Relaxed surfaces of Ti2RuAl (P4/mmm)

Miller indices refer to the conventional cell with roughly a = 3.1 Å, c = 6.1 Å. A slab's termination, or an adsorbate's site, needn't be the most stable one. Unless it was free, the lattice is the bulk crystal's, which may come from another functional.

A (102) slab (10 Al, 10 Ru and 20 Ti atoms), relaxed in r2SCAN:
40
Lattice="3.1392 0 0 0 17.5704 0 0 0 23.5929" pbc="T T F"
Ti 0 5.424 7.141
Ti 0 14.209 7.141
Ti 0 1.383 7.366
Al 1.57 7.812 7.37
Ti 0 10.168 7.366
Al 1.57 16.597 7.37
Ru 1.57 3.5 7.658
Ru 1.57 12.286 7.658
Al 1.57 5.611 9.436
Al 1.57 14.397 9.436
Ru 1.57 1.143 9.607
Ti 0 3.323 9.588
Ru 1.57 9.928 9.607
Ti 0 12.108 9.588
Ti 0 7.851 9.665
Ti 0 16.636 9.665
Ti 0 1.016 11.8
Al 1.57 3.271 11.796
Ti 0 5.526 11.793
Ru 1.57 7.663 11.796
Ti 0 9.801 11.8
Al 1.57 12.056 11.796
Ti 0 14.311 11.793
Ru 1.57 16.449 11.796
Ti 0 7.476 13.928
Ti 0 16.261 13.928
Ti 0 3.219 14.005
Ru 1.57 5.399 13.986
Ti 0 12.004 14.005
Ru 1.57 14.184 13.986
Al 1.57 0.93 14.156
Al 1.57 9.715 14.156
Ru 1.57 3.041 15.935
Ru 1.57 11.827 15.935
Ti 0 5.159 16.227
Al 1.57 7.515 16.223
Ti 0 13.944 16.227
Al 1.57 16.3 16.223
Ti 0 1.118 16.452
Ti 0 9.903 16.452

A (110) slab (10 Al, 10 Ru and 20 Ti atoms), relaxed in r2SCAN:
40
Lattice="4.4394 0 0 0 12.2902 0 0 0 23.5789" pbc="T T F"
Al 0 3.073 7.187
Al 0 9.218 7.187
Ti 2.22 1.381 7.367
Ti 2.22 4.764 7.367
Ti 2.22 7.526 7.367
Ti 2.22 10.909 7.367
Ru 0 0 7.509
Ru 0 6.145 7.509
Ti 0 1.467 9.536
Al 2.22 3.073 9.541
Ti 0 4.678 9.536
Ti 0 7.612 9.536
Al 2.22 9.218 9.541
Ti 0 10.823 9.536
Ru 2.22 0 9.595
Ru 2.22 6.145 9.595
Ru 0 0 11.789
Ti 2.22 1.457 11.789
Al 0 3.073 11.789
Ti 2.22 4.688 11.789
Ru 0 6.145 11.789
Ti 2.22 7.602 11.789
Al 0 9.218 11.789
Ti 2.22 10.833 11.789
Ru 2.22 0 13.984
Ti 0 1.467 14.043
Al 2.22 3.073 14.038
Ti 0 4.678 14.043
Ru 2.22 6.145 13.984
Ti 0 7.612 14.043
Al 2.22 9.218 14.038
Ti 0 10.823 14.043
Ru 0 0 16.07
Ru 0 6.145 16.07
Ti 2.22 1.381 16.212
Ti 2.22 4.764 16.212
Ti 2.22 7.526 16.212
Ti 2.22 10.909 16.212
Al 0 3.073 16.392
Al 0 9.218 16.392

A (104) slab (16 Al, 16 Ru and 32 Ti atoms), relaxed in r2SCAN:
64
Lattice="3.1392 0 0 0 27.9593 0 0 0 25.6011" pbc="T T F"
Ti 0 2.183 7.539
Ti 0 16.163 7.539
Al 1.57 11.072 8.079
Al 1.57 25.052 8.079
Ru 1.57 4.103 8.251
Ti 0 6.06 8.327
Ru 1.57 18.082 8.251
Ti 0 20.039 8.327
Ti 0 13.173 8.611
Ti 0 27.152 8.611
Al 1.57 8.28 9.063
Al 1.57 22.26 9.063
Ru 1.57 1.262 9.367
Ru 1.57 15.242 9.367
Ti 0 3.37 10.101
Ti 0 10.348 10.14
Ti 0 17.35 10.101
Ti 0 24.328 10.14
Al 1.57 5.603 10.593
Al 1.57 19.583 10.593
Ru 1.57 12.421 10.75
Ru 1.57 26.4 10.75
Ti 0 0.466 11.268
Ti 0 14.446 11.268
Ti 0 7.679 11.421
Ti 0 21.658 11.421
Al 1.57 2.557 12.188
Ru 1.57 9.649 12.197
Al 1.57 16.537 12.188
Ru 1.57 23.628 12.197
Ti 0 4.769 12.804
Ti 0 11.675 12.797
Ti 0 18.749 12.804
Ti 0 25.655 12.797
Ru 1.57 6.795 13.404
Al 1.57 13.887 13.414
Ru 1.57 20.775 13.404
Al 1.57 27.867 13.414
Ti 0 8.765 14.18
Ti 0 22.745 14.18
Ti 0 1.998 14.333
Ti 0 15.978 14.333
Ru 1.57 4.023 14.852
Ru 1.57 18.003 14.852
Al 1.57 10.841 15.008
Al 1.57 24.821 15.008
Ti 0 6.096 15.462
Ti 0 13.074 15.5
Ti 0 20.076 15.462
Ti 0 27.053 15.5
Ru 1.57 1.202 16.235
Ru 1.57 15.182 16.235
Al 1.57 8.164 16.538
Al 1.57 22.143 16.538
Ti 0 3.271 16.99
Ti 0 17.251 16.99
Ti 0 10.384 17.274
Ti 0 24.364 17.274
Ru 1.57 12.341 17.35
Ru 1.57 26.321 17.35
Al 1.57 5.372 17.522
Al 1.57 19.352 17.522
Ti 0 0.281 18.062
Ti 0 14.261 18.062

A (101) slab (8 Al, 8 Ru and 16 Ti atoms), relaxed in r2SCAN:
32
Lattice="3.1392 0 0 0 13.8009 0 0 0 25.8821" pbc="T T F"
Al 1.57 2.026 7.48
Ti 0 13.563 7.857
Ti 0 6.587 8.027
Ru 1.57 4.948 8.82
Ru 1.57 11.879 8.934
Ti 0 9.811 9.239
Ti 0 2.895 9.526
Al 1.57 0.665 9.98
Al 1.57 7.629 10.032
Ti 0 5.45 10.823
Ti 0 12.313 10.825
Ru 1.57 10.213 11.503
Ru 1.57 3.366 11.584
Ti 0 1.322 12.233
Ti 0 8.244 12.254
Al 1.57 6.068 12.933
Al 1.57 12.968 12.949
Ti 0 3.913 13.649
Ti 0 10.792 13.629
Ru 1.57 1.868 14.298
Ru 1.57 8.823 14.379
Ti 0 6.722 15.057
Ti 0 13.585 15.059
Al 1.57 4.57 15.902
Al 1.57 11.407 15.85
Ti 0 2.339 16.355
Ti 0 9.225 16.643
Ru 1.57 7.156 16.948
Ru 1.57 0.286 17.062
Ti 0 12.448 17.855
Ti 0 5.472 18.025
Al 1.57 3.208 18.401

A (212) slab (18 Al, 18 Ru and 36 Ti atoms), relaxed in r2SCAN:
72
Lattice="7.0194 0 0 2.8077 13.5123 0 0 0 24.979" pbc="T T F"
Al 6.283 3.649 7.415
Ti 1.263 5.641 7.352
Al 7.687 10.405 7.415
Ti 2.667 12.397 7.352
Ti 4.136 1.748 7.463
Ti 5.54 8.505 7.463
Ru 2.124 0.244 7.666
Ru 3.528 7.001 7.666
Al 3.478 4.271 8.35
Al 4.881 11.027 8.35
Ti 1.421 2.423 8.592
Ti 5.613 6 8.601
Ti 2.825 9.179 8.592
Ti 7.017 12.756 8.601
Ru 6.238 0.851 8.72
Ru 7.642 7.607 8.72
Al 7.682 4.769 9.869
Ti 2.786 6.54 9.877
Al 9.086 11.526 9.869
Ti 4.19 13.296 9.877
Ru 3.507 1.471 9.963
Ti 5.517 3.083 9.963
Ru 4.911 8.227 9.963
Ti 6.921 9.839 9.963
Ti 5.612 0.424 11.184
Ru 0.703 2.05 11.203
Ti 2.798 3.674 11.201
Al 4.916 5.441 11.234
Ti 7.016 7.18 11.184
Ru 2.107 8.806 11.203
Ti 4.202 10.43 11.201
Al 6.32 12.198 11.234
Ti 2.795 1.038 12.493
Ru 4.914 2.625 12.49
Ti 7.033 4.213 12.486
Al 2.106 6.004 12.49
Ti 4.198 7.794 12.493
Ru 6.317 9.382 12.49
Ti 8.436 10.969 12.486
Al 3.51 12.76 12.49
Al 6.315 6.566 13.745
Al 7.718 13.322 13.745
Ti 7.029 1.577 13.778
Ru 2.105 3.201 13.776
Ti 4.215 4.827 13.795
Ti 8.433 8.333 13.778
Ru 3.508 9.957 13.776
Ti 5.619 11.583 13.795
Ti 4.31 2.168 15.016
Ru 6.32 3.78 15.016
Ti 5.714 8.924 15.016
Ru 7.724 10.536 15.016
Al 2.145 0.481 15.11
Ti 1.426 5.467 15.102
Al 3.549 7.238 15.11
Ti 2.83 12.224 15.102
Ru 3.589 4.4 16.259
Ru 4.993 11.156 16.259
Ti 1.387 2.828 16.387
Ti 5.618 6.007 16.378
Ti 2.791 9.584 16.387
Ti 7.021 12.763 16.378
Al 6.35 0.98 16.629
Al 7.753 7.736 16.629
Ru 7.703 5.006 17.313
Ru 9.107 11.763 17.313
Ti 5.691 3.502 17.516
Ti 7.095 10.259 17.516
Al 3.544 1.602 17.565
Ti 2.949 6.366 17.627
Al 4.948 8.358 17.565
Ti 4.352 13.122 17.627

A (001) slab (2 Al, 2 Ru and 4 Ti atoms, net moment 0.4 μB), relaxed in r2SCAN with the first 4 atoms held:
8
Lattice="3.1392 0 0 0 3.1392 0 0 0 25.3771" pbc="T T F"
Ru 1.57 1.57 10.423
Ti 0 0 11.882
Al 1.57 1.57 13.495
Ti 0 0 15.108
Al 1.57 1.57 7.395
Ti 0 0 8.905
Ru 1.57 1.57 16.593
Ti 0 0 17.967

A (205) slab (12 Al, 12 Ru and 24 Ti atoms, net moment 0.3 μB), relaxed in r2SCAN with the first 18 atoms held:
48
Lattice="3.1392 0 0 0 19.9351 0 0 0 26.0096" pbc="T T F"
Al 1.57 11.862 10.918
Ti 0 14.092 11.221
Ru 1.57 16.228 11.402
Ti 0 18.363 11.584
Al 1.57 0.658 11.886
Ti 0 2.889 12.188
Ru 1.57 5.024 12.37
Ti 0 7.16 12.551
Al 1.57 9.39 12.854
Ti 0 11.62 13.156
Ru 1.57 13.756 13.337
Ti 0 15.892 13.519
Al 1.57 18.122 13.821
Ti 0 0.417 14.124
Ru 1.57 2.553 14.305
Ti 0 4.688 14.487
Al 1.57 6.919 14.789
Ti 0 9.149 15.091
Ti 0 19.256 7.53
Ti 0 3.358 7.563
Ru 1.57 1.41 7.807
Al 1.57 5.699 7.98
Ti 0 8.006 8.202
Ti 0 12.035 8.58
Ru 1.57 10.057 8.789
Al 1.57 14.335 8.926
Ti 0 16.572 9.198
Ru 1.57 18.735 9.511
Ti 0 1.006 9.734
Al 1.57 3.252 9.865
Ti 0 5.425 10.254
Ru 1.57 7.487 10.41
Ti 0 9.625 10.659
Ru 1.57 11.301 15.3
Ti 0 13.37 15.461
Al 1.57 15.557 15.849
Ti 0 17.818 15.999
Ru 1.57 0.038 16.193
Ti 0 2.203 16.429
Al 1.57 4.419 16.892
Ru 1.57 8.726 16.943
Ti 0 6.726 17.117
Ti 0 10.796 17.507
Al 1.57 13.097 17.742
Ru 1.57 17.408 17.871
Ti 0 15.436 18.155
Ti 0 19.463 18.454
Al 1.57 1.732 18.562

A (203) slab (10 Al, 10 Ru and 20 Ti atoms), relaxed in r2SCAN with the first 14 atoms held:
40
Lattice="3.1392 0 0 0 15.4835 0 0 0 26.894" pbc="T T F"
Ti 0 14.733 11.352
Ru 1.57 12.619 11.711
Ti 0 10.506 12.069
Al 1.57 8.271 12.333
Ti 0 6.036 12.598
Ru 1.57 3.923 12.956
Ti 0 1.81 13.315
Al 1.57 15.058 13.579
Ti 0 12.823 13.844
Ru 1.57 10.71 14.202
Ti 0 8.597 14.56
Al 1.57 6.362 14.825
Ti 0 4.127 15.09
Ru 1.57 2.014 15.448
Ti 0 9.669 7.432
Al 1.57 11.951 7.435
Ti 0 5.742 8.217
Ru 1.57 7.847 8.215
Al 1.57 3.424 8.532
Ti 0 1.06 8.701
Ru 1.57 14.704 9.345
Ti 0 12.525 9.573
Al 1.57 10.253 9.7
Ti 0 7.987 10.139
Ru 1.57 5.805 10.457
Ti 0 3.743 10.807
Al 1.57 1.497 10.976
Ti 0 15.331 15.777
Al 1.57 13.084 16.174
Ti 0 10.855 16.356
Ru 1.57 8.784 16.71
Ti 0 6.612 16.987
Al 1.57 4.311 17.39
Ti 0 2.031 17.748
Ru 1.57 15.371 17.706
Ti 0 13.516 18.433
Al 1.57 11.148 18.634
Ru 1.57 6.685 18.929
Ti 0 8.863 18.939
Ti 0 4.921 19.563

A (103) slab (14 Al, 14 Ru and 28 Ti atoms, net moment 0.3 μB), relaxed in r2SCAN:
56
Lattice="3.1392 0 0 0 22.4901 0 0 0 26.7082" pbc="T T F"
Al 1.57 19.719 7.479
Ti 0 21.898 7.809
Ti 0 10.642 7.971
Ti 0 14.599 8.336
Ti 0 3.313 8.389
Ru 1.57 12.642 8.459
Ru 1.57 1.359 8.583
Al 1.57 16.878 8.836
Al 1.57 5.57 8.98
Ti 0 7.796 9.375
Ti 0 19.059 9.556
Ru 1.57 9.931 9.883
Ru 1.57 21.192 10
Ti 0 0.834 10.449
Ti 0 12.113 10.373
Al 1.57 14.376 10.633
Al 1.57 3.096 10.694
Ti 0 16.528 11.227
Ti 0 5.246 11.267
Ru 1.57 7.293 11.564
Ru 1.57 18.574 11.695
Ti 0 9.37 11.874
Ti 0 20.639 12.003
Al 1.57 11.567 12.53
Al 1.57 0.317 12.642
Ti 0 13.842 12.924
Ti 0 2.563 12.99
Ru 1.57 4.672 13.354
Ru 1.57 15.918 13.355
Ti 0 6.781 13.719
Ti 0 17.995 13.784
Al 1.57 9.027 14.068
Al 1.57 20.27 14.178
Ti 0 11.195 14.705
Ti 0 22.466 14.837
Ru 1.57 13.261 15.013
Ru 1.57 2.052 15.146
Ti 0 4.099 15.442
Ti 0 15.307 15.482
Al 1.57 6.249 16.016
Al 1.57 17.46 16.073
Ti 0 8.511 16.261
Ti 0 19.722 16.335
Ru 1.57 10.644 16.708
Ru 1.57 21.905 16.827
Ti 0 12.775 17.151
Ti 0 1.549 17.336
Al 1.57 3.776 17.729
Al 1.57 14.955 17.874
Ru 1.57 7.987 18.127
Ru 1.57 19.192 18.248
Ti 0 6.033 18.322
Ti 0 17.234 18.369
Ti 0 21.191 18.739
Ti 0 9.94 18.901
Al 1.57 12.118 19.229

A (213) slab (18 Al, 18 Ru and 36 Ti atoms), relaxed in r2SCAN:
72
Lattice="7.0194 0 0 -2.8077 14.8997 0 0 0 25.122" pbc="T T F"
Al 3.363 13.562 7.469
Ti 1.357 11.682 7.777
Ti 2.82 4.308 7.87
Ti 5.477 1.375 8.093
Ru 0.766 2.838 8.185
Ti 4.057 8.765 8.212
Ru -0.649 10.213 8.238
Al 1.95 6.878 8.341
Al 0.7 14.29 8.281
Ti -0.095 5.013 8.729
Ti -1.358 12.495 8.768
Ru 3.433 10.978 9.199
Al 0.628 0.175 9.35
Ti 2.803 1.858 9.277
Ru 4.818 3.489 9.256
Ti 1.431 9.376 9.349
Al -0.686 7.644 9.356
Ti 4.191 6.009 9.816
Ti 2.745 13.403 10.062
Ru 2.114 4.388 10.281
Ru 0.702 11.826 10.307
Ti 0.029 2.7 10.454
Ti -1.399 10.15 10.486
Al 4.899 1.051 10.782
Al 3.491 8.459 10.844
Ti 1.338 6.756 11.116
Ti -0.084 14.23 11.073
Ru -0.695 5.151 11.384
Ru -2.095 12.596 11.417
Ti 4.184 3.612 11.668
Ti 2.791 11.026 11.695
Al 2.117 1.874 11.992
Al 0.704 9.291 12.036
Ti 0.032 0.075 12.24
Ti -1.385 7.5 12.246
Ru 3.51 5.952 12.561
Ru 2.106 13.402 12.561
Ti 1.385 4.404 12.878
Ti -0.032 11.83 12.883
Al 6.315 2.613 13.087
Al 4.903 10.031 13.13
Ti 4.229 0.878 13.427
Ti 2.835 8.292 13.454
Ru 0.695 6.754 13.74
Ru -0.712 14.209 13.706
Ti 5.681 5.148 14.007
Ti 4.296 12.574 14.05
Al 3.529 3.445 14.279
Al 2.121 10.853 14.34
Ti 1.399 1.755 14.637
Ti -0.029 9.205 14.669
Ru 6.317 0.078 14.817
Ru 4.906 7.517 14.843
Ti 1.468 13.4 15.061
Ti 2.829 5.895 15.307
Ti 5.589 2.529 15.773
Al 0.687 4.261 15.768
Ti 4.216 10.046 15.846
Al -0.628 11.73 15.774
Ru 3.587 0.927 15.923
Ru 2.202 8.415 15.867
Ti 0.095 6.892 16.393
Ti -1.45 14.309 16.355
Al 5.069 5.027 16.783
Al 3.513 12.515 16.843
Ru 0.65 1.692 16.884
Ti 2.963 3.14 16.912
Ru -0.766 9.067 16.937
Ti 1.543 10.531 17.029
Ti 5.662 0.223 17.346
Ti 4.199 7.596 17.252
Al 0.849 13.242 17.654

A (211) slab (16 Al, 16 Ru and 32 Ti atoms), relaxed in r2SCAN:
64
Lattice="7.0194 0 0 1.4039 12.6068 0 0 0 25.6489" pbc="T T F"
Al 7.703 9.962 7.448
Ti 5.615 5.761 7.792
Ti 2.702 11.933 7.764
Ru 3.549 0.692 8.268
Ru 7.686 7.07 8.271
Ti 5.526 2.306 8.418
Al 0.644 4.072 8.425
Ti 2.81 8.55 8.439
Al 4.945 10.335 8.408
Ti 2.736 5.758 9.011
Ti 6.992 12.108 8.96
Ru 0.595 1.049 9.448
Ru 4.817 7.32 9.491
Ti 2.739 2.671 9.581
Ti 6.952 8.89 9.772
Al 4.866 4.401 10.035
Al 2.035 10.671 10.047
Ti 4.198 12.406 10.329
Ti 7.028 6.056 10.402
Ru 4.905 1.444 10.788
Ru 2.11 7.712 10.805
Ti 7.012 3 11.077
Ti 4.195 9.305 11.076
Al 2.132 4.661 11.449
Al 6.315 11.025 11.423
Ti 6.994 0.159 11.772
Ti 4.193 6.436 11.815
Ru 2.112 1.743 12.138
Ru 6.313 8.008 12.169
Ti 4.231 3.282 12.498
Ti 1.394 9.606 12.5
Al 3.504 11.342 12.793
Al 6.322 5.016 12.857
Ti 4.192 0.469 13.153
Ti 1.413 6.752 13.15
Ru 6.311 2.008 13.512
Ru 3.514 8.35 13.481
Ti 5.633 9.922 13.835
Ti 1.429 3.592 13.878
Al 3.512 5.334 14.226
Al 7.695 11.697 14.201
Ti 1.411 0.751 14.573
Ti 5.632 7.053 14.574
Ru 7.717 8.646 14.845
Ru 3.518 2.306 14.863
Ti 2.799 10.302 15.248
Ti 5.629 3.952 15.322
Al 0.773 5.687 15.603
Al 4.961 11.958 15.617
Ti 2.874 7.467 15.878
Ti 5.685 1.08 16.069
Ru 0.809 2.703 16.202
Ru 5.009 9.038 16.159
Ti 7.091 10.6 16.638
Ti 2.835 4.25 16.69
Ti 2.896 1.446 17.232
Al 4.883 6.024 17.242
Ti 7.017 7.809 17.211
Al 2.165 12.284 17.226
Ru 4.874 3.06 17.382
Ru 2.143 9.29 17.379
Ti 7.125 4.426 17.887
Ti 4.214 10.596 17.86
Al 2.124 6.397 18.202

A (201) slab (16 Al, 16 Ru and 32 Ti atoms), relaxed in r2SCAN:
64
Lattice="6.2783 0 0 0 12.6848 0 0 0 26.8661" pbc="T T F"
Ru 1.57 5.434 7.55
Ti 0 0.441 7.822
Ti 3.139 0.441 7.822
Al 1.57 8.626 8.183
Al 4.709 8.674 8.2
Ti 0.068 3.737 8.418
Ti 3.072 3.737 8.418
Ti 3.168 6.554 9.035
Ti 6.249 6.554 9.035
Ru 1.57 11.707 8.956
Ru 4.709 11.69 8.963
Al 1.57 1.808 9.596
Al 4.709 1.845 9.568
Ti 0.007 9.866 10.042
Ti 3.132 9.866 10.042
Ru 1.57 4.735 10.341
Ru 4.709 4.728 10.287
Ti 3.149 12.636 10.852
Ti 6.269 12.636 10.852
Al 1.57 7.77 10.989
Al 4.709 7.796 10.987
Ti 3.147 2.971 11.563
Ti 6.27 2.971 11.563
Ru 1.57 10.785 11.967
Ru 4.709 10.78 11.967
Ti 3.152 5.807 12.137
Ti 6.266 5.807 12.137
Al 1.57 1.087 12.787
Al 4.709 1.09 12.808
Ti 0.002 8.933 12.992
Ti 3.137 8.933 12.992
Ru 1.57 4.028 13.401
Ru 4.709 3.995 13.465
Ti 3.141 11.777 13.875
Ti 6.277 11.777 13.875
Al 1.57 6.934 14.059
Al 4.709 6.937 14.079
Ti 0.013 2.216 14.729
Ti 3.127 2.216 14.729
Ru 1.57 9.93 14.901
Ru 4.709 9.925 14.9
Ti 0.008 5.053 15.302
Ti 3.131 5.053 15.302
Al 1.57 0.228 15.88
Al 4.709 0.255 15.878
Ti 0.009 8.073 16.014
Ti 3.13 8.073 16.014
Ru 4.709 3.289 16.524
Ru 1.57 3.296 16.579
Ti 3.146 10.843 16.825
Ti 6.271 10.843 16.825
Al 1.57 6.179 17.297
Al 4.709 6.216 17.269
Ti 0.03 1.471 17.832
Ti 3.11 1.471 17.832
Ru 1.57 9.018 17.903
Ru 4.709 9 17.911
Ti 3.207 4.288 18.448
Ti 6.211 4.288 18.448
Al 1.57 12.035 18.668
Al 4.709 12.084 18.684
Ti 0 7.581 19.044
Ti 3.139 7.581 19.044
Ru 4.709 2.59 19.317
